Relaxed crystal structures

Na3Mo4O12 (Im-3), relaxed in r2SCAN:
{"group": "Im-3", "cell": {"a": 7.644}, "sites": [["Na", "6b", 0, 0.5, 0.5], ["Mo", "8c", 0.25, 0.25, 0.25], ["O", "24g", 0, 0.229, 0.274]]}

K8TaMo7O24 (Pm-3m), relaxed in r2SCAN:
{"group": "Pm-3m", "cell": {"a": 7.855}, "sites": [["K", "8g", 0.2512, 0.2512, 0.2512], ["Ta", "1a", 0, 0, 0], ["Mo", "3d", 0.5, 0, 0], ["Mo", "3c", 0, 0.5, 0.5], ["Mo", "1b", 0.5, 0.5, 0.5], ["O", "6e", 0.2524, 0, 0], ["O", "12h", 0.2496, 0.5, 0], ["O", "6f", 0.2501, 0.5, 0.5]]}

K8NbMo7O24 (Pm-3m), relaxed in r2SCAN:
{"group": "Pm-3m", "cell": {"a": 7.855}, "sites": [["K", "8g", 0.251, 0.251, 0.251], ["Nb", "1a", 0, 0, 0], ["Mo", "3d", 0.5, 0, 0], ["Mo", "3c", 0, 0.5, 0.5], ["Mo", "1b", 0.5, 0.5, 0.5], ["O", "6e", 0.2534, 0, 0], ["O", "12h", 0.25, 0.5, 0], ["O", "6f", 0.2502, 0.5, 0.5]]}

K7WMo7O24 (R3m), relaxed in r2SCAN:
{"group": "R3m", "cell": {"a": 11.038, "c": 13.515}, "sites": [["W", "3a", 0, 0, -0.0023], ["Mo", "3a", 0, 0, 0.5019], ["Mo", "9b", 0.8321, 0.1679, 0.1657], ["Mo", "9b", 0.1679, 0.8321, 0.3338], ["K", "3a", 0, 0, 0.2504], ["K", "9b", 0.8338, 0.1662, 0.4166], ["K", "9b", 0.1662, 0.8338, 0.5829], ["O", "9b", 0.9172, 0.0828, 0.0816], ["O", "9b", 0.0827, 0.9173, 0.9172], ["O", "9b", 0.0837, 0.9163, 0.4171], ["O", "9b", 0.9166, 0.0834, 0.5833], ["O", "18c", -0.0005, 0.2506, 0.2495], ["O", "18c", 0.3339, 0.4169, 0.4167]]}

K8TaMo7O24 (P4/mmm), relaxed in r2SCAN:
{"group": "P4/mmm", "cell": {"a": 3.928, "c": 31.41}, "sites": [["Ta", "1a", 0, 0, 0], ["Mo", "2g", 0, 0, 0.1266], ["Mo", "2g", 0, 0, 0.2507], ["Mo", "2g", 0, 0, 0.3756], ["Mo", "1b", 0, 0, 0.5], ["K", "2h", 0.5, 0.5, 0.0641], ["K", "2h", 0.5, 0.5, 0.1886], ["K", "2h", 0.5, 0.5, 0.3132], ["K", "2h", 0.5, 0.5, 0.4378], ["O", "2g", 0, 0, 0.0638], ["O", "2g", 0, 0, 0.1884], ["O", "2g", 0, 0, 0.3135], ["O", "2g", 0, 0, 0.4373], ["O", "2f", 0, 0.5, 0], ["O", "4i", 0, 0.5, 0.1264], ["O", "4i", 0, 0.5, 0.2508], ["O", "4i", 0, 0.5, 0.3755], ["O", "2e", 0, 0.5, 0.5]]}

K8TaMo7O24 (P4/mmm), relaxed in r2SCAN:
{"group": "P4/mmm", "cell": {"a": 11.105, "c": 3.929}, "sites": [["Ta", "1a", 0, 0, 0], ["Mo", "4j", 0.2517, 0.2517, 0], ["Mo", "2f", 0, 0.5, 0], ["Mo", "1c", 0.5, 0.5, 0], ["K", "4m", 0.2518, 0, 0.5], ["K", "4o", 0.2495, 0.5, 0.5], ["O", "4j", 0.1269, 0.1269, 0], ["O", "4j", 0.3748, 0.3748, 0], ["O", "8p", 0.1255, 0.3756, 0], ["O", "1b", 0, 0, 0.5], ["O", "4k", 0.2511, 0.2511, 0.5], ["O", "2e", 0, 0.5, 0.5], ["O", "1d", 0.5, 0.5, 0.5]]}
